Relaxed structures from a DFT study of these cases:
- a 2-atom Ag cluster on Ru(0001), with a quarter layer of O in hcp hollows (2×2)
- a single Ag adatom on Ru(0001), with a quarter layer of O in hcp hollows (2×2)
- a 3-atom Ag cluster on Ru(0001), with a quarter layer of O in hcp hollows (2×2)
- a 4-atom Ag cluster on Ru(0001), with a quarter layer of O in hcp hollows (2×2)
- a 5-atom Ag cluster on Ru(0001), with a quarter layer of O in hcp hollows (2×2)
- a 6-atom Ag cluster on Ru(0001), with a quarter layer of O in hcp hollows (2×2)

They can include metastable forms and reference structures, such as a clean host or a free molecule. Learned potentials proposed many of the starting structures, and made any amorphous part.

A slab (Ag3O4Ru64), relaxed in RPBE with the first 32 atoms held:
71
Lattice="10.788 0 0 -5.394 9.3427 0 0 0 26" pbc="T T F"
Ru -0.004 1.56 2
Ru 2.693 1.56 2
Ru 5.39 1.56 2
Ru 8.087 1.56 2
Ru -1.353 3.896 2
Ru 1.344 3.896 2
Ru 4.041 3.896 2
Ru 6.738 3.896 2
Ru -2.701 6.231 2
Ru -0.004 6.231 2
Ru 2.693 6.231 2
Ru 5.39 6.231 2
Ru -4.05 8.567 2
Ru -1.353 8.567 2
Ru 1.344 8.567 2
Ru 4.041 8.567 2
Ru 1.344 0.781 4.126
Ru 4.041 0.781 4.126
Ru 6.738 0.781 4.126
Ru 9.435 0.781 4.126
Ru -0.004 3.117 4.126
Ru 2.693 3.117 4.126
Ru 5.39 3.117 4.126
Ru 8.087 3.117 4.126
Ru -1.353 5.453 4.126
Ru 1.344 5.453 4.126
Ru 4.041 5.453 4.126
Ru 6.738 5.453 4.126
Ru -2.701 7.788 4.126
Ru -0.004 7.788 4.126
Ru 2.693 7.788 4.126
Ru 5.39 7.788 4.126
Ru 2.694 1.534 6.333
Ru 8.084 1.538 6.313
Ru -0.005 1.559 6.257
Ru 5.39 1.561 6.255
Ru -1.333 3.906 6.322
Ru 1.323 3.91 6.333
Ru 4.059 3.906 6.325
Ru 6.716 3.909 6.322
Ru -2.698 6.233 6.269
Ru -0.002 6.208 6.321
Ru 2.694 6.231 6.255
Ru 5.39 6.205 6.323
Ru -4.031 8.578 6.322
Ru -1.372 8.58 6.321
Ru 1.362 8.577 6.314
Ru 4.021 8.575 6.314
Ru 9.35 0.732 8.445
Ru 2.691 3.116 8.398
Ru 8.087 3.118 8.359
Ru -0.006 7.787 8.361
Ru 5.391 7.788 8.359
Ru 1.4 0.737 8.482
Ru 3.991 0.743 8.482
Ru 6.812 0.738 8.453
Ru -0.015 3.188 8.482
Ru 5.392 3.202 8.466
Ru -1.287 5.418 8.473
Ru 1.285 5.428 8.482
Ru 4.116 5.411 8.466
Ru 6.669 5.412 8.469
Ru -2.699 7.862 8.473
Ru 2.693 7.874 8.454
O -0.082 1.515 9.656
O 5.444 1.564 9.666
O -2.706 6.228 9.666
O 2.724 6.276 9.666
Ag 2.747 1.522 10.899
Ag 1.335 3.964 10.9
Ag 2.408 2.955 13.223

A slab (Ag3O4Ru64), relaxed in PBEsol with the first 32 atoms held:
71
Lattice="10.788 0 0 -5.394 9.3427 0 0 0 26" pbc="T T F"
Ru -0.004 1.56 2
Ru 2.693 1.56 2
Ru 5.39 1.56 2
Ru 8.087 1.56 2
Ru -1.353 3.896 2
Ru 1.344 3.896 2
Ru 4.041 3.896 2
Ru 6.738 3.896 2
Ru -2.701 6.231 2
Ru -0.004 6.231 2
Ru 2.693 6.231 2
Ru 5.39 6.231 2
Ru -4.05 8.567 2
Ru -1.353 8.567 2
Ru 1.344 8.567 2
Ru 4.041 8.567 2
Ru 1.344 0.781 4.126
Ru 4.041 0.781 4.126
Ru 6.738 0.781 4.126
Ru 9.435 0.781 4.126
Ru -0.004 3.117 4.126
Ru 2.693 3.117 4.126
Ru 5.39 3.117 4.126
Ru 8.087 3.117 4.126
Ru -1.353 5.453 4.126
Ru 1.344 5.453 4.126
Ru 4.041 5.453 4.126
Ru 6.738 5.453 4.126
Ru -2.701 7.788 4.126
Ru -0.004 7.788 4.126
Ru 2.693 7.788 4.126
Ru 5.39 7.788 4.126
Ru -0.007 1.558 6.211
Ru 5.392 1.561 6.209
Ru -2.698 6.233 6.223
Ru 2.695 6.232 6.209
Ru 2.695 1.53 6.266
Ru 8.084 1.535 6.255
Ru -1.332 3.907 6.261
Ru 1.319 3.912 6.266
Ru 4.065 3.909 6.261
Ru 6.714 3.909 6.263
Ru -0.003 6.207 6.26
Ru 5.389 6.203 6.263
Ru -4.029 8.579 6.261
Ru -1.374 8.58 6.259
Ru 1.365 8.578 6.254
Ru 4.019 8.577 6.255
Ru 6.817 0.735 8.342
Ru 9.347 0.731 8.339
Ru 2.695 3.119 8.288
Ru 8.087 3.117 8.258
Ru -0.006 7.787 8.259
Ru 5.39 7.789 8.258
Ru 2.692 7.88 8.343
Ru 1.402 0.734 8.363
Ru 3.99 0.737 8.36
Ru -0.016 3.19 8.363
Ru 5.391 3.207 8.355
Ru -1.283 5.415 8.359
Ru 1.28 5.43 8.36
Ru 4.12 5.409 8.354
Ru 6.663 5.409 8.356
Ru -2.699 7.867 8.36
O -0.069 1.522 9.489
O 5.437 1.562 9.492
O -2.707 6.228 9.491
O 2.718 6.27 9.492
Ag 2.741 1.556 10.634
Ag 1.359 3.941 10.635
Ag 2.903 3.242 12.658

A slab (Ag4O4Ru64), relaxed in r2SCAN+rVV10 with the first 32 atoms held:
72
Lattice="10.788 0 0 -5.394 9.3427 0 0 0 26" pbc="T T F"
Ru -0.004 1.56 2
Ru 2.693 1.56 2
Ru 5.39 1.56 2
Ru 8.087 1.56 2
Ru -1.353 3.896 2
Ru 1.344 3.896 2
Ru 4.041 3.896 2
Ru 6.738 3.896 2
Ru -2.701 6.231 2
Ru -0.004 6.231 2
Ru 2.693 6.231 2
Ru 5.39 6.231 2
Ru -4.05 8.567 2
Ru -1.353 8.567 2
Ru 1.344 8.567 2
Ru 4.041 8.567 2
Ru 1.344 0.781 4.126
Ru 4.041 0.781 4.126
Ru 6.738 0.781 4.126
Ru 9.435 0.781 4.126
Ru -0.004 3.117 4.126
Ru 2.693 3.117 4.126
Ru 5.39 3.117 4.126
Ru 8.087 3.117 4.126
Ru -1.353 5.453 4.126
Ru 1.344 5.453 4.126
Ru 4.041 5.453 4.126
Ru 6.738 5.453 4.126
Ru -2.701 7.788 4.126
Ru -0.004 7.788 4.126
Ru 2.693 7.788 4.126
Ru 5.39 7.788 4.126
Ru -0.004 1.562 6.22
Ru 5.391 1.56 6.235
Ru -2.7 6.236 6.223
Ru 2.691 6.229 6.213
Ru 2.693 1.533 6.275
Ru 8.086 1.534 6.262
Ru -1.335 3.908 6.257
Ru 1.322 3.91 6.252
Ru 4.065 3.908 6.265
Ru 6.717 3.908 6.268
Ru -0.003 6.206 6.256
Ru 5.391 6.2 6.272
Ru -4.03 8.581 6.266
Ru -1.37 8.578 6.261
Ru 1.367 8.576 6.264
Ru 4.014 8.579 6.267
Ru 2.694 3.126 8.27
Ru 8.085 3.116 8.264
Ru -0.006 3.229 8.348
Ru -1.263 5.407 8.349
Ru 1.256 5.398 8.35
Ru -0.006 7.789 8.263
Ru 5.391 7.783 8.318
Ru 3.996 0.738 8.383
Ru 6.823 0.733 8.364
Ru 1.399 0.764 8.393
Ru 9.348 0.752 8.357
Ru 5.39 3.21 8.381
Ru 4.096 5.396 8.369
Ru 6.681 5.402 8.372
Ru -2.681 7.86 8.362
Ru 2.675 7.859 8.368
O -0.085 1.643 9.505
O 5.454 1.56 9.521
O -2.639 6.194 9.515
O 2.627 6.194 9.515
Ag 2.74 1.67 10.645
Ag 5.383 6.178 10.695
Ag -4 8.562 10.732
Ag 4.022 8.587 10.688

A slab (Ag4O4Ru64), relaxed in r2SCAN+rVV10 with the first 32 atoms held:
72
Lattice="10.788 0 0 -5.394 9.3427 0 0 0 26" pbc="T T F"
Ru -0.004 1.56 2
Ru 2.693 1.56 2
Ru 5.39 1.56 2
Ru 8.087 1.56 2
Ru -1.353 3.896 2
Ru 1.344 3.896 2
Ru 4.041 3.896 2
Ru 6.738 3.896 2
Ru -2.701 6.231 2
Ru -0.004 6.231 2
Ru 2.693 6.231 2
Ru 5.39 6.231 2
Ru -4.05 8.567 2
Ru -1.353 8.567 2
Ru 1.344 8.567 2
Ru 4.041 8.567 2
Ru 1.344 0.781 4.126
Ru 4.041 0.781 4.126
Ru 6.738 0.781 4.126
Ru 9.435 0.781 4.126
Ru -0.004 3.117 4.126
Ru 2.693 3.117 4.126
Ru 5.39 3.117 4.126
Ru 8.087 3.117 4.126
Ru -1.353 5.453 4.126
Ru 1.344 5.453 4.126
Ru 4.041 5.453 4.126
Ru 6.738 5.453 4.126
Ru -2.701 7.788 4.126
Ru -0.004 7.788 4.126
Ru 2.693 7.788 4.126
Ru 5.39 7.788 4.126
Ru -0.004 1.564 6.214
Ru 5.39 1.56 6.236
Ru -2.698 6.229 6.214
Ru 2.69 6.229 6.214
Ru 2.693 1.533 6.265
Ru 8.087 1.533 6.265
Ru -1.33 3.908 6.261
Ru 1.321 3.909 6.26
Ru 4.064 3.908 6.265
Ru 6.715 3.909 6.264
Ru -0.004 6.205 6.261
Ru 5.39 6.198 6.269
Ru -4.021 8.583 6.269
Ru -1.375 8.58 6.264
Ru 1.367 8.58 6.265
Ru 4.013 8.583 6.268
Ru 2.695 3.116 8.266
Ru 8.084 3.116 8.266
Ru -0.004 7.791 8.267
Ru 5.391 7.787 8.295
Ru 3.967 0.738 8.376
Ru 6.811 0.739 8.376
Ru 1.415 0.753 8.376
Ru 9.364 0.752 8.376
Ru -0.004 3.219 8.354
Ru 5.39 3.202 8.376
Ru -1.265 5.402 8.354
Ru 1.256 5.401 8.354
Ru 4.101 5.406 8.376
Ru 6.678 5.404 8.376
Ru -2.69 7.865 8.377
Ru 2.683 7.864 8.377
O -0.005 1.633 9.52
O 5.388 1.561 9.514
O -2.64 6.196 9.52
O 2.629 6.195 9.52
Ag 5.389 6.154 10.696
Ag -3.982 8.607 10.696
Ag 3.972 8.607 10.697
Ag 5.39 7.789 12.872

A slab (Ag4O4Ru64), relaxed in RPBE with the first 32 atoms held:
72
Lattice="10.788 0 0 -5.394 9.3427 0 0 0 26" pbc="T T F"
Ru -0.004 1.56 2
Ru 2.693 1.56 2
Ru 5.39 1.56 2
Ru 8.087 1.56 2
Ru -1.353 3.896 2
Ru 1.344 3.896 2
Ru 4.041 3.896 2
Ru 6.738 3.896 2
Ru -2.701 6.231 2
Ru -0.004 6.231 2
Ru 2.693 6.231 2
Ru 5.39 6.231 2
Ru -4.05 8.567 2
Ru -1.353 8.567 2
Ru 1.344 8.567 2
Ru 4.041 8.567 2
Ru 1.344 0.781 4.126
Ru 4.041 0.781 4.126
Ru 6.738 0.781 4.126
Ru 9.435 0.781 4.126
Ru -0.004 3.117 4.126
Ru 2.693 3.117 4.126
Ru 5.39 3.117 4.126
Ru 8.087 3.117 4.126
Ru -1.353 5.453 4.126
Ru 1.344 5.453 4.126
Ru 4.041 5.453 4.126
Ru 6.738 5.453 4.126
Ru -2.701 7.788 4.126
Ru -0.004 7.788 4.126
Ru 2.693 7.788 4.126
Ru 5.39 7.788 4.126
Ru 2.692 1.536 6.332
Ru 8.087 1.537 6.313
Ru -0.002 1.559 6.262
Ru 5.389 1.559 6.277
Ru -1.339 3.906 6.303
Ru 1.327 3.906 6.298
Ru 4.062 3.907 6.317
Ru 6.72 3.908 6.322
Ru -2.702 6.237 6.265
Ru -0.004 6.212 6.301
Ru 2.692 6.23 6.254
Ru 5.391 6.209 6.334
Ru -4.038 8.578 6.33
Ru -1.37 8.577 6.316
Ru 1.364 8.573 6.314
Ru 4.022 8.574 6.326
Ru 2.693 3.124 8.36
Ru 8.085 3.116 8.351
Ru -0.008 3.218 8.433
Ru -1.27 5.41 8.436
Ru 1.262 5.402 8.435
Ru -0.005 7.789 8.351
Ru 5.39 7.782 8.437
Ru 4.005 0.743 8.491
Ru 6.816 0.737 8.455
Ru 1.397 0.767 8.514
Ru 9.356 0.756 8.455
Ru 5.393 3.194 8.476
Ru 4.089 5.4 8.47
Ru 6.69 5.407 8.475
Ru 2.674 7.847 8.467
Ru -2.682 7.852 8.463
O 5.473 1.556 9.676
O -0.102 1.661 9.653
O -2.62 6.186 9.662
O 2.609 6.181 9.663
Ag 2.749 1.779 10.847
Ag 5.378 6.122 10.907
Ag -3.986 8.579 10.948
Ag 3.964 8.595 10.897

A slab (Ag4O4Ru64), relaxed in PBEsol with the first 32 atoms held:
72
Lattice="10.788 0 0 -5.394 9.3427 0 0 0 26" pbc="T T F"
Ru -0.004 1.56 2
Ru 2.693 1.56 2
Ru 5.39 1.56 2
Ru 8.087 1.56 2
Ru -1.353 3.896 2
Ru 1.344 3.896 2
Ru 4.041 3.896 2
Ru 6.738 3.896 2
Ru -2.701 6.231 2
Ru -0.004 6.231 2
Ru 2.693 6.231 2
Ru 5.39 6.231 2
Ru -4.05 8.567 2
Ru -1.353 8.567 2
Ru 1.344 8.567 2
Ru 4.041 8.567 2
Ru 1.344 0.781 4.126
Ru 4.041 0.781 4.126
Ru 6.738 0.781 4.126
Ru 9.435 0.781 4.126
Ru -0.004 3.117 4.126
Ru 2.693 3.117 4.126
Ru 5.39 3.117 4.126
Ru 8.087 3.117 4.126
Ru -1.353 5.453 4.126
Ru 1.344 5.453 4.126
Ru 4.041 5.453 4.126
Ru 6.738 5.453 4.126
Ru -2.701 7.788 4.126
Ru -0.004 7.788 4.126
Ru 2.693 7.788 4.126
Ru 5.39 7.788 4.126
Ru -0.004 1.562 6.216
Ru 5.391 1.56 6.23
Ru -1.337 3.907 6.246
Ru 1.325 3.908 6.243
Ru -2.7 6.237 6.219
Ru -0.004 6.209 6.246
Ru 2.691 6.229 6.209
Ru 2.693 1.536 6.267
Ru 8.086 1.536 6.253
Ru 4.063 3.908 6.258
Ru 6.718 3.907 6.262
Ru 5.391 6.202 6.265
Ru -4.032 8.579 6.259
Ru -1.369 8.576 6.255
Ru 1.365 8.575 6.255
Ru 4.016 8.578 6.259
Ru 6.819 0.735 8.347
Ru 9.351 0.756 8.343
Ru 2.694 3.127 8.263
Ru 8.085 3.116 8.253
Ru -0.006 3.226 8.329
Ru -1.265 5.408 8.33
Ru 1.259 5.4 8.332
Ru -0.006 7.789 8.253
Ru 5.391 7.783 8.309
Ru 4.003 0.742 8.368
Ru 1.394 0.767 8.378
Ru 5.39 3.203 8.364
Ru 4.092 5.398 8.357
Ru 6.688 5.403 8.359
Ru -2.68 7.856 8.352
Ru 2.674 7.853 8.354
O -0.086 1.648 9.482
O 5.459 1.56 9.501
O -2.631 6.19 9.493
O 2.623 6.191 9.494
Ag 2.73 1.658 10.604
Ag 4.025 8.583 10.643
Ag 5.389 6.193 10.651
Ag -4.01 8.572 10.691

A slab (Ag4O4Ru64), relaxed in RPBE with the first 32 atoms held:
72
Lattice="10.788 0 0 -5.394 9.3427 0 0 0 26" pbc="T T F"
Ru -0.004 1.56 2
Ru 2.693 1.56 2
Ru 5.39 1.56 2
Ru 8.087 1.56 2
Ru -1.353 3.896 2
Ru 1.344 3.896 2
Ru 4.041 3.896 2
Ru 6.738 3.896 2
Ru -2.701 6.231 2
Ru -0.004 6.231 2
Ru 2.693 6.231 2
Ru 5.39 6.231 2
Ru -4.05 8.567 2
Ru -1.353 8.567 2
Ru 1.344 8.567 2
Ru 4.041 8.567 2
Ru 1.344 0.781 4.126
Ru 4.041 0.781 4.126
Ru 6.738 0.781 4.126
Ru 9.435 0.781 4.126
Ru -0.004 3.117 4.126
Ru 2.693 3.117 4.126
Ru 5.39 3.117 4.126
Ru 8.087 3.117 4.126
Ru -1.353 5.453 4.126
Ru 1.344 5.453 4.126
Ru 4.041 5.453 4.126
Ru 6.738 5.453 4.126
Ru -2.701 7.788 4.126
Ru -0.004 7.788 4.126
Ru 2.693 7.788 4.126
Ru 5.39 7.788 4.126
Ru 2.692 1.537 6.317
Ru 8.088 1.537 6.317
Ru -0.004 1.561 6.256
Ru 5.39 1.56 6.277
Ru -1.335 3.905 6.305
Ru 1.327 3.906 6.305
Ru 4.06 3.908 6.317
Ru 6.719 3.908 6.317
Ru -2.7 6.23 6.256
Ru -0.004 6.211 6.305
Ru 2.691 6.23 6.256
Ru 5.39 6.207 6.328
Ru -4.029 8.579 6.328
Ru -1.373 8.578 6.317
Ru 1.364 8.577 6.317
Ru 4.02 8.579 6.328
Ru 2.694 3.116 8.354
Ru 8.085 3.116 8.354
Ru -0.004 3.211 8.439
Ru -1.271 5.405 8.44
Ru 1.263 5.406 8.44
Ru -0.004 7.79 8.354
Ru 5.389 7.789 8.406
Ru 3.979 0.745 8.472
Ru 6.801 0.745 8.471
Ru 1.407 0.757 8.48
Ru 9.373 0.757 8.48
Ru 5.39 3.189 8.471
Ru 4.094 5.411 8.48
Ru 6.686 5.411 8.48
Ru -2.691 7.855 8.48
Ru 2.682 7.855 8.48
O 5.39 1.56 9.671
O -0.004 1.659 9.668
O -2.615 6.182 9.667
O 2.607 6.182 9.667
Ag 5.39 6.114 10.906
Ag -3.948 8.626 10.907
Ag 3.94 8.626 10.907
Ag 5.39 7.788 13.171

A slab (Ag4O4Ru64), relaxed in PBEsol with the first 32 atoms held:
72
Lattice="10.788 0 0 -5.394 9.3427 0 0 0 26" pbc="T T F"
Ru -0.004 1.56 2
Ru 2.693 1.56 2
Ru 5.39 1.56 2
Ru 8.087 1.56 2
Ru -1.353 3.896 2
Ru 1.344 3.896 2
Ru 4.041 3.896 2
Ru 6.738 3.896 2
Ru -2.701 6.231 2
Ru -0.004 6.231 2
Ru 2.693 6.231 2
Ru 5.39 6.231 2
Ru -4.05 8.567 2
Ru -1.353 8.567 2
Ru 1.344 8.567 2
Ru 4.041 8.567 2
Ru 1.344 0.781 4.126
Ru 4.041 0.781 4.126
Ru 6.738 0.781 4.126
Ru 9.435 0.781 4.126
Ru -0.004 3.117 4.126
Ru 2.693 3.117 4.126
Ru 5.39 3.117 4.126
Ru 8.087 3.117 4.126
Ru -1.353 5.453 4.126
Ru 1.344 5.453 4.126
Ru 4.041 5.453 4.126
Ru 6.738 5.453 4.126
Ru -2.701 7.788 4.126
Ru -0.004 7.788 4.126
Ru 2.693 7.788 4.126
Ru 5.39 7.788 4.126
Ru -0.004 1.563 6.211
Ru 5.39 1.56 6.231
Ru -1.332 3.907 6.25
Ru 1.324 3.907 6.25
Ru -2.699 6.23 6.211
Ru -0.004 6.208 6.25
Ru 2.69 6.23 6.211
Ru 2.693 1.536 6.257
Ru 8.087 1.536 6.257
Ru 4.062 3.908 6.257
Ru 6.717 3.908 6.257
Ru 5.39 6.201 6.261
Ru -4.023 8.582 6.261
Ru -1.374 8.579 6.257
Ru 1.365 8.579 6.257
Ru 4.015 8.582 6.261
Ru 2.695 3.116 8.255
Ru 8.085 3.116 8.255
Ru -0.004 3.215 8.335
Ru -1.268 5.403 8.335
Ru 1.259 5.403 8.335
Ru -0.004 7.79 8.255
Ru 5.39 7.788 8.287
Ru 3.974 0.742 8.36
Ru 6.806 0.742 8.36
Ru 1.411 0.756 8.363
Ru 9.369 0.756 8.362
Ru 5.39 3.195 8.36
Ru 4.097 5.408 8.363
Ru 6.683 5.408 8.363
Ru -2.69 7.859 8.363
Ru 2.681 7.859 8.363
O -0.004 1.64 9.498
O 5.39 1.559 9.497
O -2.631 6.191 9.498
O 2.623 6.191 9.498
Ag 5.39 6.165 10.654
Ag -3.992 8.601 10.654
Ag 3.983 8.601 10.654
Ag 5.389 7.789 12.822

A slab (Ag5O4Ru64), relaxed in r2SCAN+rVV10 with the first 32 atoms held:
73
Lattice="10.788 0 0 -5.394 9.3427 0 0 0 26" pbc="T T F"
Ru -0.004 1.56 2
Ru 2.693 1.56 2
Ru 5.39 1.56 2
Ru 8.087 1.56 2
Ru -1.353 3.896 2
Ru 1.344 3.896 2
Ru 4.041 3.896 2
Ru 6.738 3.896 2
Ru -2.701 6.231 2
Ru -0.004 6.231 2
Ru 2.693 6.231 2
Ru 5.39 6.231 2
Ru -4.05 8.567 2
Ru -1.353 8.567 2
Ru 1.344 8.567 2
Ru 4.041 8.567 2
Ru 1.344 0.781 4.126
Ru 4.041 0.781 4.126
Ru 6.738 0.781 4.126
Ru 9.435 0.781 4.126
Ru -0.004 3.117 4.126
Ru 2.693 3.117 4.126
Ru 5.39 3.117 4.126
Ru 8.087 3.117 4.126
Ru -1.353 5.453 4.126
Ru 1.344 5.453 4.126
Ru 4.041 5.453 4.126
Ru 6.738 5.453 4.126
Ru -2.701 7.788 4.126
Ru -0.004 7.788 4.126
Ru 2.693 7.788 4.126
Ru 5.39 7.788 4.126
Ru -0.013 1.558 6.229
Ru 5.385 1.563 6.241
Ru -2.701 6.231 6.213
Ru 2.689 6.24 6.229
Ru 2.691 1.536 6.261
Ru 8.086 1.543 6.267
Ru -1.333 3.909 6.253
Ru 1.325 3.906 6.254
Ru 4.061 3.909 6.261
Ru 6.718 3.911 6.259
Ru -0.006 6.207 6.253
Ru 5.389 6.204 6.268
Ru -4.026 8.581 6.268
Ru -1.376 8.577 6.259
Ru 1.358 8.576 6.267
Ru 4.026 8.575 6.26
Ru 2.694 3.116 8.261
Ru 8.086 3.125 8.271
Ru -0.008 3.226 8.35
Ru 1.248 5.401 8.35
Ru -0.011 7.785 8.271
Ru 5.39 7.788 8.319
Ru 3.948 0.73 8.367
Ru 1.425 0.752 8.359
Ru 6.771 0.762 8.383
Ru 9.377 0.763 8.379
Ru 5.387 3.223 8.367
Ru -1.264 5.401 8.351
Ru 4.107 5.397 8.359
Ru 6.687 5.401 8.365
Ru 2.679 7.848 8.38
Ru -2.682 7.859 8.365
O 0.065 1.638 9.508
O 5.289 1.618 9.514
O 2.659 6.132 9.508
O -2.639 6.195 9.517
Ag 8.056 1.67 10.672
Ag 5.402 6.181 10.69
Ag 1.233 8.538 10.672
Ag -4.001 8.582 10.689
Ag 4.034 8.57 10.78

A slab (Ag5O4Ru64), relaxed in r2SCAN+rVV10 with the first 32 atoms held:
73
Lattice="10.788 0 0 -5.394 9.3427 0 0 0 26" pbc="T T F"
Ru -0.004 1.56 2
Ru 2.693 1.56 2
Ru 5.39 1.56 2
Ru 8.087 1.56 2
Ru -1.353 3.896 2
Ru 1.344 3.896 2
Ru 4.041 3.896 2
Ru 6.738 3.896 2
Ru -2.701 6.231 2
Ru -0.004 6.231 2
Ru 2.693 6.231 2
Ru 5.39 6.231 2
Ru -4.05 8.567 2
Ru -1.353 8.567 2
Ru 1.344 8.567 2
Ru 4.041 8.567 2
Ru 1.344 0.781 4.126
Ru 4.041 0.781 4.126
Ru 6.738 0.781 4.126
Ru 9.435 0.781 4.126
Ru -0.004 3.117 4.126
Ru 2.693 3.117 4.126
Ru 5.39 3.117 4.126
Ru 8.087 3.117 4.126
Ru -1.353 5.453 4.126
Ru 1.344 5.453 4.126
Ru 4.041 5.453 4.126
Ru 6.738 5.453 4.126
Ru -2.701 7.788 4.126
Ru -0.004 7.788 4.126
Ru 2.693 7.788 4.126
Ru 5.39 7.788 4.126
Ru -0.004 1.56 6.211
Ru 5.393 1.562 6.227
Ru -2.698 6.233 6.231
Ru 2.694 6.232 6.221
Ru 2.694 1.528 6.275
Ru 8.086 1.54 6.251
Ru -1.333 3.908 6.259
Ru 1.317 3.908 6.263
Ru 4.061 3.907 6.273
Ru 6.717 3.904 6.262
Ru -0.008 6.208 6.259
Ru 5.391 6.202 6.268
Ru -4.027 8.578 6.267
Ru -1.377 8.58 6.271
Ru 1.359 8.576 6.257
Ru 4.016 8.583 6.259
Ru 6.822 0.737 8.348
Ru 9.354 0.756 8.349
Ru 2.691 3.111 8.318
Ru 8.085 3.117 8.26
Ru 1.25 5.418 8.347
Ru -0.007 7.788 8.264
Ru 5.393 7.788 8.291
Ru 1.401 0.727 8.369
Ru 3.985 0.727 8.374
Ru -0.022 3.204 8.357
Ru 5.412 3.189 8.37
Ru -1.275 5.409 8.362
Ru 4.107 5.425 8.387
Ru 6.7 5.403 8.362
Ru -2.702 7.879 8.38
Ru 2.681 7.891 8.359
O 5.448 1.523 9.518
O -0.055 1.577 9.518
O -2.655 6.231 9.525
O 2.603 6.273 9.489
Ag 2.683 1.503 10.7
Ag 1.323 3.912 10.691
Ag 4.082 3.895 10.739
Ag 5.532 6.272 10.695
Ag 4.147 8.6 10.65

A slab (Ag5O4Ru64), relaxed in r2SCAN+rVV10 with the first 32 atoms held:
73
Lattice="10.788 0 0 -5.394 9.3427 0 0 0 26" pbc="T T F"
Ru -0.004 1.56 2
Ru 2.693 1.56 2
Ru 5.39 1.56 2
Ru 8.087 1.56 2
Ru -1.353 3.896 2
Ru 1.344 3.896 2
Ru 4.041 3.896 2
Ru 6.738 3.896 2
Ru -2.701 6.231 2
Ru -0.004 6.231 2
Ru 2.693 6.231 2
Ru 5.39 6.231 2
Ru -4.05 8.567 2
Ru -1.353 8.567 2
Ru 1.344 8.567 2
Ru 4.041 8.567 2
Ru 1.344 0.781 4.126
Ru 4.041 0.781 4.126
Ru 6.738 0.781 4.126
Ru 9.435 0.781 4.126
Ru -0.004 3.117 4.126
Ru 2.693 3.117 4.126
Ru 5.39 3.117 4.126
Ru 8.087 3.117 4.126
Ru -1.353 5.453 4.126
Ru 1.344 5.453 4.126
Ru 4.041 5.453 4.126
Ru 6.738 5.453 4.126
Ru -2.701 7.788 4.126
Ru -0.004 7.788 4.126
Ru 2.693 7.788 4.126
Ru 5.39 7.788 4.126
Ru -0.007 1.556 6.225
Ru 5.387 1.558 6.222
Ru -2.701 6.235 6.215
Ru 2.693 6.23 6.239
Ru 2.691 1.536 6.259
Ru 8.084 1.537 6.262
Ru -1.324 3.91 6.269
Ru 1.323 3.908 6.263
Ru 4.063 3.909 6.257
Ru 6.713 3.913 6.262
Ru -0.004 6.205 6.259
Ru 5.393 6.208 6.259
Ru -4.026 8.58 6.258
Ru -1.377 8.58 6.253
Ru 1.367 8.58 6.269
Ru 4.024 8.577 6.255
Ru 2.692 3.121 8.263
Ru 8.092 3.118 8.293
Ru -0.01 7.782 8.268
Ru 5.387 7.789 8.263
Ru 1.428 0.727 8.354
Ru 3.946 0.728 8.354
Ru 6.786 0.75 8.397
Ru 9.38 0.737 8.365
Ru 0.003 3.192 8.377
Ru 5.379 3.205 8.363
Ru -1.28 5.427 8.374
Ru 1.266 5.409 8.381
Ru 4.125 5.403 8.364
Ru 6.671 5.425 8.371
Ru 2.707 7.848 8.385
Ru -2.698 7.89 8.355
O 0.06 1.523 9.523
O 5.281 1.587 9.516
O 2.727 6.173 9.524
O -2.705 6.303 9.521
Ag 1.259 8.459 10.647
Ag 8.123 1.483 10.722
Ag -1.281 3.949 10.699
Ag 6.679 3.924 10.688
Ag 8.086 3.115 12.879

A slab (Ag5O4Ru64), relaxed in RPBE with the first 32 atoms held:
73
Lattice="10.788 0 0 -5.394 9.3427 0 0 0 26" pbc="T T F"
Ru -0.004 1.56 2
Ru 2.693 1.56 2
Ru 5.39 1.56 2
Ru 8.087 1.56 2
Ru -1.353 3.896 2
Ru 1.344 3.896 2
Ru 4.041 3.896 2
Ru 6.738 3.896 2
Ru -2.701 6.231 2
Ru -0.004 6.231 2
Ru 2.693 6.231 2
Ru 5.39 6.231 2
Ru -4.05 8.567 2
Ru -1.353 8.567 2
Ru 1.344 8.567 2
Ru 4.041 8.567 2
Ru 1.344 0.781 4.126
Ru 4.041 0.781 4.126
Ru 6.738 0.781 4.126
Ru 9.435 0.781 4.126
Ru -0.004 3.117 4.126
Ru 2.693 3.117 4.126
Ru 5.39 3.117 4.126
Ru 8.087 3.117 4.126
Ru -1.353 5.453 4.126
Ru 1.344 5.453 4.126
Ru 4.041 5.453 4.126
Ru 6.738 5.453 4.126
Ru -2.701 7.788 4.126
Ru -0.004 7.788 4.126
Ru 2.693 7.788 4.126
Ru 5.39 7.788 4.126
Ru 2.69 1.538 6.311
Ru 8.087 1.544 6.325
Ru -0.012 1.555 6.27
Ru 5.39 1.56 6.282
Ru -1.337 3.905 6.3
Ru 1.33 3.904 6.3
Ru 4.059 3.908 6.311
Ru 6.724 3.909 6.311
Ru -2.7 6.231 6.253
Ru -0.004 6.213 6.3
Ru 2.692 6.24 6.271
Ru 5.391 6.212 6.327
Ru -4.033 8.575 6.327
Ru -1.371 8.573 6.311
Ru 1.358 8.574 6.325
Ru 4.032 8.572 6.325
Ru 2.694 3.116 8.345
Ru 8.087 3.122 8.364
Ru -0.005 3.216 8.435
Ru -1.269 5.404 8.436
Ru 1.258 5.404 8.435
Ru -0.008 7.786 8.364
Ru 5.392 7.787 8.437
Ru 3.957 0.738 8.457
Ru 1.419 0.755 8.458
Ru 6.764 0.766 8.501
Ru 9.383 0.764 8.492
Ru 5.384 3.212 8.457
Ru 4.101 5.401 8.458
Ru 6.697 5.404 8.463
Ru -2.68 7.848 8.463
Ru 2.681 7.842 8.492
O 5.263 1.633 9.668
O 0.079 1.657 9.655
O 2.65 6.111 9.655
O -2.618 6.183 9.663
Ag 8.036 1.729 10.882
Ag 5.426 6.119 10.898
Ag 1.172 8.526 10.882
Ag -3.935 8.592 10.898
Ag 4.037 8.569 11.004
